Relaxed structures from a DFT study of interstitial Pt in SiC (P63mc)

They can include metastable forms and reference structures, such as a clean host or a free molecule. Learned potentials proposed many of the starting structures, and made any amorphous part.

A periodic cell (C200PtSi200, charge +2), relaxed in r2SCAN:
401
Lattice="15.3894 0 0 -7.6947 13.3276 0 0 0 20.1543" pbc="T T T"
C 7.669 7.992 1.842
C -6.165 10.687 1.842
C 6.065 10.715 1.758
C 3.08 0.006 1.884
C 6.155 0.004 1.885
C 9.226 0.005 1.882
C 12.292 0.015 1.872
C 15.383 0.005 1.885
C 1.536 2.668 1.887
C 4.616 2.666 1.883
C 7.691 2.665 1.885
C 10.764 2.67 1.882
C 13.846 2.668 1.885
C -0.003 5.333 1.888
C 3.074 5.333 1.887
C 6.151 5.327 1.884
C 9.225 5.316 1.865
C 12.307 5.331 1.888
C -4.615 7.996 1.886
C -1.541 8 1.888
C 1.534 8 1.885
C 4.609 8 1.885
C -3.069 10.677 1.865
C -0.008 10.667 1.882
C 3.055 10.672 1.872
Si 7.592 9.833 2.276
Si -0.005 1.785 2.513
Si 3.078 1.786 2.509
Si 6.154 1.778 2.513
Si 9.229 1.778 2.513
Si 12.303 1.785 2.508
Si -1.539 4.442 2.514
Si 1.535 4.445 2.515
Si 4.609 4.438 2.509
Si 7.689 4.435 2.508
Si 10.77 4.438 2.509
Si -3.07 7.103 2.505
Si 0 7.108 2.514
Si 3.069 7.108 2.513
Si 6.142 7.099 2.493
Si 9.23 7.079 2.459
Si -4.594 9.792 2.459
Si -1.536 9.778 2.509
Si 1.527 9.777 2.508
Si 4.586 9.786 2.48
Si -3.074 12.448 2.508
Si -0.003 12.443 2.513
Si 3.066 12.446 2.507
Si -6.155 12.456 2.493
Si 6.129 12.46 2.48
C 7.284 10.011 4.103
C 0 1.788 4.412
C 3.088 1.806 4.41
C 6.157 1.777 4.415
C 9.234 1.774 4.414
C 12.31 1.786 4.408
C -1.531 4.436 4.413
C 1.537 4.444 4.413
C 4.597 4.42 4.41
C 7.694 4.43 4.417
C 10.786 4.422 4.414
C 6.087 7.035 4.41
C 9.287 6.998 4.396
C -3.03 7.08 4.409
C 0.009 7.104 4.413
C 3.069 7.103 4.412
Pt 8.858 9.102 4.371
C -4.495 9.783 4.396
C -1.514 9.772 4.414
C 1.53 9.77 4.408
C 4.562 9.768 4.397
C -3.067 12.446 4.417
C 0.003 12.44 4.414
C 3.072 12.443 4.409
C -6.127 12.535 4.41
C 6.134 12.49 4.397
Si -0.014 0.031 5.045
Si 6.173 0.006 5.045
Si 9.232 0.001 5.04
Si 12.286 0.028 5.039
Si 3.127 0.071 5.047
Si 7.698 2.647 5.045
Si 10.774 2.649 5.043
Si -1.538 2.667 5.039
Si 1.538 2.675 5.04
Si 4.621 2.663 5.044
Si -3.059 5.302 5.045
Si 0.004 5.329 5.04
Si 3.069 5.327 5.04
Si 6.119 5.253 5.047
Si -1.504 7.995 5.045
Si 1.538 7.995 5.039
Si 4.583 7.993 5.045
Si 0.015 10.669 5.043
Si 3.041 10.67 5.039
Si 9.256 5.244 5.074
Si -4.484 7.92 5.112
Si -2.991 10.687 5.074
Si 5.988 10.759 5.078
Si 7.583 7.554 5.257
Si -5.828 10.981 5.257
C 0.003 0.004 6.928
C 3.094 0.008 6.939
C 6.164 0 6.934
C -1.535 2.664 6.927
C 1.543 2.665 6.928
C 4.621 2.663 6.931
C 7.699 2.658 6.934
C 10.778 2.657 6.931
C -3.071 5.323 6.931
C 0.004 5.329 6.927
C 3.08 5.328 6.928
C 6.157 5.313 6.939
C -1.529 7.995 6.931
C 1.542 7.994 6.927
C 4.615 7.992 6.928
C 0.01 10.661 6.931
C 3.081 10.661 6.928
C 6.162 10.659 6.935
C 1.544 13.325 6.929
C 4.619 13.326 6.928
C 9.24 5.311 6.953
C 7.681 7.934 7.031
C -4.593 7.983 6.957
C -6.108 10.705 7.031
C -3.057 10.666 6.953
Si 1.545 0.896 7.569
Si 4.633 0.896 7.575
Si 7.703 0.884 7.569
Si 10.775 0.883 7.568
Si 13.849 0.893 7.565
Si 6.158 3.536 7.575
Si 9.242 3.529 7.58
Si 12.317 3.545 7.567
Si 0.003 3.553 7.563
Si 3.081 3.552 7.565
Si -1.53 6.214 7.566
Si 1.541 6.217 7.563
Si 4.613 6.21 7.569
Si 7.694 6.152 7.643
Si 10.786 6.193 7.589
Si -3.048 8.886 7.589
Si 0.011 8.885 7.567
Si 3.074 8.884 7.565
Si 6.134 8.878 7.584
Si 9.252 8.875 7.577
Si -4.558 11.585 7.643
Si -1.513 11.556 7.58
Si 1.545 11.551 7.568
Si 4.609 11.555 7.577
Si 7.69 11.573 7.584
C 1.545 0.886 9.459
C 4.624 0.889 9.464
C 7.7 0.885 9.46
C 10.777 0.885 9.458
C 13.854 0.887 9.455
C 6.159 3.547 9.464
C 9.239 3.544 9.466
C 0.003 3.552 9.454
C 3.082 3.552 9.456
C 12.315 3.551 9.457
C -1.536 6.218 9.457
C 1.542 6.218 9.454
C 4.622 6.216 9.459
C 7.698 6.195 9.502
C 10.776 6.213 9.47
C -3.07 8.886 9.47
C 0.005 8.884 9.457
C 3.081 8.883 9.455
C 6.157 8.884 9.464
C 9.24 8.882 9.459
C 1.544 11.549 9.458
C 4.619 11.549 9.461
C -4.594 11.56 9.502
C -1.528 11.551 9.466
C 7.696 11.55 9.464
Si 0.003 0.004 10.087
Si 3.087 0.012 10.103
Si 6.163 0.001 10.09
Si 12.315 0 10.085
Si -1.534 2.665 10.082
Si 1.542 2.667 10.083
Si 4.618 2.665 10.089
Si 7.698 2.659 10.09
Si 10.779 2.659 10.087
Si -3.07 5.325 10.089
Si 0.004 5.329 10.082
Si 3.078 5.328 10.083
Si 6.15 5.318 10.103
Si 9.244 5.314 10.106
Si -4.609 7.992 10.092
Si -1.53 7.993 10.089
Si 1.542 7.993 10.082
Si 4.615 7.992 10.087
Si 7.697 7.991 10.092
Si -6.15 10.663 10.092
Si -3.059 10.662 10.106
Si 0.009 10.66 10.087
Si 3.079 10.659 10.085
Si 6.156 10.662 10.091
Si 1.543 13.325 10.085
C 0.002 0.001 11.969
C 3.081 0.004 11.979
C 6.158 0 11.973
C 9.236 -0.001 11.968
C 12.314 0 11.967
C -1.536 2.665 11.966
C 1.541 2.666 11.968
C 4.617 2.665 11.972
C 7.696 2.663 11.973
C 10.776 2.663 11.97
C -3.074 5.329 11.971
C 0.002 5.33 11.967
C 3.079 5.329 11.968
C 6.153 5.326 11.979
C 9.239 5.326 11.981
C -4.614 7.995 11.972
C -1.535 7.995 11.971
C 1.541 7.995 11.966
C 4.618 7.994 11.969
C 7.697 7.995 11.971
C -6.153 10.661 11.971
C -3.071 10.66 11.981
C 0.003 10.661 11.97
C 3.079 10.66 11.967
C 6.157 10.661 11.97
Si 0.002 1.779 12.599
Si 3.078 1.781 12.606
Si 6.156 1.777 12.603
Si 9.236 1.775 12.601
Si 12.315 1.777 12.598
Si -1.535 4.441 12.6
Si 1.539 4.442 12.6
Si 4.614 4.44 12.606
Si 7.695 4.439 12.606
Si 10.778 4.439 12.605
Si -3.074 7.106 12.602
Si 0.003 7.106 12.6
Si 3.077 7.106 12.599
Si 6.155 7.106 12.602
Si 9.236 7.106 12.603
Si -4.613 9.772 12.603
Si -1.533 9.771 12.605
Si 1.54 9.771 12.598
Si 4.617 9.772 12.598
Si 7.696 9.773 12.601
Si -6.154 12.441 12.602
Si -3.074 12.441 12.606
Si 0.003 12.438 12.601
Si 3.079 12.439 12.597
Si 6.157 12.44 12.598
C 0 1.78 14.491
C 3.076 1.78 14.496
C 6.154 1.778 14.494
C 9.233 1.778 14.493
C 12.312 1.78 14.488
C -1.538 4.443 14.493
C 1.538 4.443 14.493
C 4.614 4.442 14.496
C 7.694 4.442 14.496
C 10.774 4.443 14.495
C -3.077 7.108 14.493
C 0 7.107 14.493
C 3.075 7.107 14.491
C 6.154 7.108 14.492
C 9.234 7.108 14.493
C -4.617 9.774 14.493
C -1.538 9.772 14.495
C 1.536 9.772 14.488
C 4.614 9.773 14.488
C 7.694 9.774 14.49
C -6.156 12.441 14.492
C -3.078 12.44 14.496
C -0.001 12.439 14.493
C 3.077 12.44 14.488
C 6.155 12.441 14.488
Si -0.002 0.004 15.109
Si 3.077 0.003 15.113
Si 6.156 0.001 15.115
Si 9.233 0.001 15.112
Si 12.31 0.005 15.106
Si -1.539 2.667 15.113
Si 1.537 2.668 15.116
Si 4.615 2.667 15.117
Si 7.694 2.665 15.115
Si 10.773 2.666 15.113
Si -3.077 5.331 15.115
Si -0.001 5.331 15.116
Si 3.075 5.331 15.116
Si 6.153 5.33 15.113
Si 9.234 5.33 15.113
Si -4.616 7.996 15.113
Si -1.538 7.996 15.115
Si 1.537 7.996 15.113
Si 4.613 7.996 15.109
Si 7.694 7.997 15.109
Si -6.156 10.663 15.109
Si -3.077 10.662 15.113
Si 0 10.662 15.113
Si 3.073 10.661 15.106
Si 6.153 10.664 15.106
C -0.003 0.006 16.996
C 3.075 0.005 17
C 6.153 0.002 17.002
C 9.23 0.002 17
C 12.306 0.01 16.99
C -1.542 2.669 17.003
C 1.536 2.668 17.005
C 4.614 2.667 17.005
C 7.691 2.667 17.002
C 10.77 2.669 17
C -3.079 5.333 17.004
C -0.003 5.333 17.005
C 3.074 5.332 17.005
C 6.15 5.331 17
C 9.232 5.331 17
C -4.618 7.997 17.001
C -1.541 7.997 17.004
C 1.535 7.997 17.003
C 4.61 7.996 16.996
C 7.691 7.997 16.996
C -6.158 10.665 16.996
C -3.079 10.663 17
C -0.004 10.663 17
C 3.067 10.662 16.99
C 6.147 10.667 16.992
Si 1.536 0.892 17.628
Si 4.615 0.891 17.629
Si 7.691 0.89 17.629
Si 10.767 0.893 17.624
Si 13.846 0.892 17.624
Si -0.003 3.556 17.632
Si 3.075 3.556 17.632
Si 6.153 3.555 17.629
Si 9.231 3.553 17.625
Si 12.309 3.556 17.63
Si -1.541 6.221 17.632
Si 1.536 6.221 17.632
Si 4.612 6.221 17.628
Si 7.69 6.216 17.617
Si 10.771 6.22 17.626
Si -3.079 8.886 17.626
Si -0.003 8.887 17.63
Si 3.072 8.887 17.624
Si 6.147 8.886 17.61
Si 9.231 8.887 17.619
Si -4.616 11.556 17.617
Si -1.54 11.554 17.625
Si 1.532 11.553 17.624
Si 4.598 11.562 17.601
Si 7.69 11.558 17.61
C 1.535 0.891 19.527
C 4.614 0.892 19.526
C 7.689 0.892 19.526
C 10.761 0.897 19.52
C 13.843 0.892 19.524
C -0.004 3.556 19.53
C 3.074 3.556 19.53
C 6.152 3.554 19.526
C 9.228 3.552 19.52
C 12.307 3.556 19.528
C -1.543 6.222 19.531
C 1.535 6.222 19.53
C 4.612 6.222 19.527
C 7.689 6.212 19.511
C 10.768 6.22 19.526
C -3.081 8.889 19.526
C -0.004 8.888 19.528
C 3.071 8.89 19.524
C 6.142 8.891 19.503
C 9.228 8.888 19.518
C -4.614 11.56 19.511
C -1.54 11.556 19.52
C 1.526 11.556 19.52
C 4.579 11.572 19.48
C 7.683 11.56 19.503
Si 3.077 0.006 20.14
Si 6.153 0.004 20.144
Si 9.226 0.004 20.143
Si 12.296 0.01 20.131
Si 15.383 0.005 20.137
Si 1.535 2.669 20.147
Si 4.614 2.667 20.144
Si 7.69 2.666 20.144
Si 10.766 2.669 20.143
Si 13.846 2.669 20.146
Si -0.003 5.333 20.149
Si 3.073 5.333 20.147
Si 6.15 5.328 20.14
Si 9.228 5.324 20.127
Si 12.309 5.331 20.145
Si -4.619 7.998 20.133
Si -1.541 7.999 20.145
Si 1.534 7.999 20.146
Si 4.609 8 20.137
Si 7.68 7.988 20.102
Si -6.156 10.679 20.102
Si -3.074 10.671 20.127
Si -0.006 10.666 20.143
Si 3.062 10.671 20.131
Si 6.108 10.69 20.061

A periodic cell (C200PtSi200, charge +1, net moment 1 μB), relaxed in r2SCAN:
401
Lattice="15.3894 0 0 -7.6947 13.3276 0 0 0 20.1543" pbc="T T T"
C 7.674 7.961 1.834
C 6.088 10.692 1.807
C 3.08 0.002 1.886
C 6.159 0.004 1.883
C 9.229 0.001 1.883
C 12.301 0.003 1.88
C 15.383 0.001 1.889
C 1.535 2.665 1.889
C 4.616 2.662 1.882
C 7.693 2.66 1.882
C 10.77 2.66 1.883
C 13.846 2.664 1.886
C -0.004 5.331 1.888
C 3.073 5.329 1.887
C 6.149 5.318 1.88
C 9.229 5.302 1.858
C 12.308 5.326 1.887
C -4.612 7.991 1.882
C -1.541 8 1.889
C 1.532 7.998 1.886
C 4.605 7.998 1.885
C -3.057 10.68 1.857
C -0.005 10.667 1.882
C 3.056 10.667 1.875
C 9.212 10.672 1.875
Si 7.58 9.764 2.385
Si -0.005 1.779 2.516
Si 3.079 1.783 2.511
Si 6.156 1.777 2.514
Si 9.232 1.774 2.514
Si 12.307 1.775 2.513
Si -1.541 4.438 2.515
Si 1.534 4.442 2.517
Si 4.609 4.435 2.511
Si 7.689 4.431 2.509
Si 10.771 4.43 2.511
Si -3.073 7.101 2.505
Si -0.003 7.107 2.516
Si 3.066 7.106 2.514
Si 6.138 7.092 2.491
Si 9.228 7.064 2.466
Si -4.578 9.794 2.465
Si -1.534 9.78 2.513
Si 1.527 9.776 2.512
Si 4.584 9.781 2.504
Si -6.156 12.448 2.501
Si -3.069 12.449 2.511
Si 0 12.442 2.515
Si 3.069 12.44 2.512
Si 6.141 12.441 2.499
C 7.176 9.629 4.209
C -0.006 1.786 4.414
C 3.092 1.817 4.41
C 6.16 1.783 4.414
C 9.235 1.774 4.414
C 12.314 1.771 4.412
C -1.534 4.432 4.413
C 1.532 4.442 4.414
C 4.598 4.426 4.41
C 7.687 4.422 4.413
C 10.784 4.413 4.414
C 6.058 7.028 4.398
C 9.245 6.962 4.378
C -3.03 7.073 4.407
C 0.001 7.104 4.413
C 3.051 7.099 4.412
Pt 9.047 9.142 4.351
C -4.407 9.812 4.393
C -1.506 9.781 4.417
C 1.517 9.771 4.411
C 4.515 9.774 4.41
C 0.007 12.444 4.415
C 3.071 12.442 4.412
C 6.151 12.442 4.407
C -3.052 12.466 4.419
C -6.121 12.576 4.409
Si 6.179 0.017 5.043
Si 9.236 0.004 5.04
Si 12.303 0.004 5.037
Si 15.371 0.026 5.046
Si 3.136 0.084 5.046
Si 10.779 2.646 5.04
Si 1.536 2.674 5.039
Si 4.625 2.673 5.042
Si 7.698 2.653 5.041
Si 13.849 2.664 5.038
Si -0.002 5.329 5.038
Si 3.066 5.326 5.038
Si 6.128 5.268 5.043
Si 12.324 5.299 5.04
Si -1.513 8.001 5.042
Si 1.527 7.996 5.038
Si 4.562 7.997 5.036
Si 0.013 10.67 5.043
Si 3.026 10.669 5.042
Si 9.243 5.256 5.056
Si -4.492 7.902 5.112
Si -2.98 10.707 5.079
Si 6.012 10.683 5.058
Si 7.528 7.746 5.162
Si -5.828 11.023 5.242
C 0.002 0.009 6.93
C 3.098 0.018 6.939
C 6.167 0.006 6.936
C 9.238 0.001 6.931
C -1.537 2.666 6.928
C 1.542 2.668 6.928
C 4.623 2.67 6.931
C 7.699 2.663 6.932
C 10.777 2.66 6.93
C -3.075 5.326 6.93
C 0 5.331 6.927
C 3.077 5.33 6.927
C 6.155 5.321 6.933
C 9.237 5.317 6.942
C -1.533 7.999 6.93
C 1.537 7.997 6.928
C 4.608 7.996 6.925
C 0.009 10.667 6.934
C 3.073 10.665 6.933
C 6.155 10.662 6.936
C 4.62 13.326 6.928
C -4.594 7.986 6.96
C 7.671 7.964 6.986
C -6.108 10.726 7.026
C -3.051 10.677 6.961
Si 1.545 0.898 7.567
Si 4.636 0.903 7.574
Si 7.705 0.89 7.568
Si 10.776 0.886 7.564
Si 13.848 0.894 7.564
Si 6.16 3.547 7.57
Si 9.24 3.54 7.572
Si 12.315 3.548 7.564
Si 0.001 3.555 7.561
Si 3.081 3.556 7.562
Si -1.535 6.218 7.563
Si 1.538 6.22 7.56
Si 4.613 6.216 7.562
Si 7.693 6.182 7.601
Si 10.779 6.198 7.582
Si -3.053 8.893 7.584
Si 0.006 8.889 7.565
Si 3.071 8.887 7.563
Si 6.133 8.886 7.578
Si 9.242 8.887 7.553
Si -4.559 11.592 7.638
Si -1.512 11.562 7.583
Si 1.543 11.555 7.57
Si 4.61 11.554 7.571
Si 7.686 11.574 7.578
C 9.236 8.888 9.447
C 1.544 0.889 9.459
C 4.625 0.894 9.464
C 7.701 0.89 9.461
C 10.776 0.888 9.457
C 13.853 0.889 9.456
C 9.238 3.55 9.462
C 0.002 3.554 9.455
C 3.081 3.555 9.456
C 6.159 3.553 9.461
C 12.314 3.553 9.457
C -1.538 6.221 9.456
C 1.54 6.22 9.454
C 4.619 6.219 9.456
C 7.698 6.208 9.477
C 10.774 6.216 9.466
C -3.072 8.891 9.468
C 0.002 8.887 9.458
C 3.078 8.886 9.456
C 6.153 8.887 9.463
C -4.594 11.565 9.501
C -1.527 11.556 9.471
C 1.542 11.553 9.461
C 4.617 11.552 9.46
C 7.693 11.554 9.463
Si 0.002 0.005 10.085
Si 3.087 0.015 10.101
Si 6.164 0.005 10.09
Si 9.238 0.001 10.084
Si 12.313 0.001 10.083
Si -1.536 2.667 10.081
Si 1.541 2.669 10.082
Si 4.62 2.669 10.086
Si 7.698 2.664 10.086
Si 10.777 2.663 10.084
Si -3.073 5.329 10.085
Si 0.002 5.331 10.08
Si 3.078 5.331 10.08
Si 6.153 5.327 10.09
Si 9.238 5.323 10.094
Si -4.614 7.997 10.083
Si -1.533 7.996 10.086
Si 1.54 7.996 10.081
Si 4.614 7.995 10.084
Si 7.695 7.996 10.082
Si -6.151 10.666 10.085
Si -3.06 10.666 10.104
Si 0.008 10.663 10.088
Si 3.078 10.662 10.083
Si 6.154 10.664 10.088
C 0.002 0.002 11.969
C 3.081 0.007 11.98
C 6.158 0.002 11.974
C 9.236 0.001 11.969
C 12.313 0.001 11.968
C -1.537 2.666 11.967
C 1.54 2.667 11.968
C 4.617 2.668 11.971
C 7.696 2.666 11.971
C 10.775 2.665 11.969
C -3.076 5.331 11.969
C 0.001 5.331 11.967
C 3.078 5.331 11.967
C 6.154 5.33 11.972
C 9.236 5.329 11.974
C -4.616 7.998 11.967
C -1.537 7.996 11.971
C 1.54 7.996 11.967
C 4.616 7.996 11.968
C 7.696 7.997 11.966
C -6.154 10.663 11.969
C -3.071 10.662 11.982
C 0.003 10.662 11.972
C 3.079 10.662 11.968
C 6.156 10.663 11.97
Si 0.001 1.779 12.599
Si 3.078 1.782 12.605
Si 6.156 1.779 12.602
Si 9.235 1.777 12.6
Si 12.314 1.778 12.598
Si -1.537 4.443 12.599
Si 1.539 4.444 12.599
Si 4.615 4.443 12.601
Si 7.695 4.442 12.601
Si 10.776 4.441 12.601
Si -3.076 7.108 12.599
Si 0.002 7.107 12.6
Si 3.077 7.107 12.598
Si 6.155 7.108 12.598
Si 9.235 7.108 12.599
Si -4.615 9.774 12.601
Si -1.534 9.772 12.606
Si 1.541 9.772 12.599
Si 4.617 9.773 12.598
Si 7.696 9.774 12.598
Si -6.155 12.441 12.601
Si -3.075 12.442 12.606
Si 0.003 12.44 12.601
Si 3.079 12.439 12.598
Si 6.157 12.441 12.599
C 0 1.778 14.492
C 3.076 1.779 14.496
C 6.154 1.778 14.493
C 9.234 1.778 14.492
C 12.312 1.778 14.49
C -1.539 4.443 14.493
C 1.538 4.443 14.493
C 4.614 4.443 14.493
C 7.694 4.443 14.493
C 10.774 4.442 14.492
C -3.078 7.108 14.492
C -0.001 7.107 14.493
C 3.076 7.107 14.491
C 6.155 7.108 14.49
C 9.233 7.108 14.491
C -4.617 9.774 14.493
C -1.538 9.772 14.496
C 1.538 9.772 14.491
C 4.615 9.773 14.49
C 7.694 9.774 14.49
C -6.156 12.44 14.493
C -3.078 12.44 14.496
C 0 12.439 14.493
C 3.078 12.439 14.49
C 6.156 12.44 14.49
Si -0.001 0.002 15.113
Si 3.077 0.002 15.115
Si 6.156 0.002 15.115
Si 9.233 0 15.113
Si 12.311 0.002 15.11
Si -1.539 2.666 15.115
Si 1.537 2.667 15.117
Si 4.615 2.667 15.117
Si 7.694 2.665 15.113
Si 10.773 2.665 15.113
Si -3.078 5.331 15.114
Si -0.001 5.331 15.116
Si 3.076 5.331 15.116
Si 6.153 5.331 15.112
Si 9.234 5.33 15.111
Si -4.617 7.996 15.113
Si -1.539 7.995 15.116
Si 1.537 7.996 15.115
Si 4.614 7.996 15.111
Si 7.694 7.996 15.111
Si -6.157 10.662 15.112
Si -3.078 10.662 15.115
Si 0 10.661 15.114
Si 3.075 10.661 15.11
Si 6.154 10.663 15.11
C -0.002 0.002 17
C 3.075 0.001 17.003
C 6.154 0.002 17.001
C 9.232 0.001 17
C 12.309 0.004 16.995
C -1.541 2.666 17.003
C 1.536 2.666 17.005
C 4.614 2.665 17.004
C 7.692 2.665 17
C 10.772 2.665 17
C -3.079 5.331 17.003
C -0.002 5.331 17.005
C 3.074 5.33 17.004
C 6.151 5.329 16.998
C 9.233 5.328 16.997
C -1.541 7.995 17.004
C 1.535 7.996 17.003
C 4.611 7.995 16.998
C 7.692 7.995 16.998
C 10.771 7.996 17.001
C -3.08 10.662 17.002
C -0.002 10.661 17
C 3.071 10.661 16.994
C 6.15 10.663 16.996
C 9.231 10.662 16.999
Si 1.536 0.889 17.632
Si 4.615 0.888 17.631
Si 7.693 0.889 17.629
Si 10.77 0.889 17.628
Si 13.847 0.889 17.629
Si -0.003 3.554 17.634
Si 3.075 3.554 17.633
Si 6.153 3.552 17.629
Si 9.232 3.55 17.625
Si 12.31 3.553 17.631
Si -1.541 6.219 17.633
Si 1.536 6.219 17.633
Si 4.613 6.219 17.63
Si 7.691 6.213 17.619
Si 10.771 6.218 17.627
Si -3.079 8.885 17.628
Si -0.003 8.885 17.631
Si 3.074 8.885 17.628
Si 6.149 8.884 17.619
Si 9.231 8.885 17.626
Si -4.619 11.552 17.626
Si -1.539 11.553 17.625
Si 1.535 11.551 17.627
Si 4.605 11.555 17.614
Si 7.69 11.553 17.621
C 1.536 0.888 19.53
C 4.615 0.888 19.526
C 7.692 0.888 19.524
C 10.767 0.889 19.523
C 13.846 0.888 19.527
C 6.153 3.549 19.524
C 9.232 3.545 19.517
C -0.003 3.554 19.531
C 3.075 3.553 19.53
C 12.308 3.553 19.527
C -1.543 6.22 19.531
C 1.535 6.219 19.53
C 4.613 6.218 19.527
C 7.69 6.205 19.507
C 10.769 6.216 19.524
C -3.08 8.887 19.524
C -0.004 8.886 19.528
C 3.071 8.886 19.525
C 6.146 8.885 19.511
C 9.229 8.884 19.523
C -4.619 11.552 19.521
C -1.537 11.556 19.517
C 1.53 11.553 19.521
C 4.592 11.56 19.498
C 7.684 11.554 19.514
Si 3.077 0.001 20.146
Si 6.156 0.002 20.145
Si 9.229 0.001 20.145
Si 12.302 0.001 20.141
Si 15.384 0 20.146
Si 4.615 2.664 20.146
Si 7.693 2.662 20.144
Si 10.769 2.663 20.145
Si 13.847 2.665 20.149
Si 3.074 5.33 20.15
Si 6.152 5.324 20.141
Si 9.229 5.317 20.128
Si 12.308 5.328 20.147
Si -1.541 7.998 20.149
Si 1.534 7.997 20.148
Si 4.609 7.998 20.143
Si 7.684 7.979 20.113
Si 10.772 7.995 20.139
Si -3.071 10.67 20.129
Si -0.004 10.665 20.144
Si 3.065 10.666 20.139
Si 6.123 10.675 20.099
Si 9.225 10.668 20.131
Si 1.535 2.665 20.151
Si -0.004 5.331 20.151
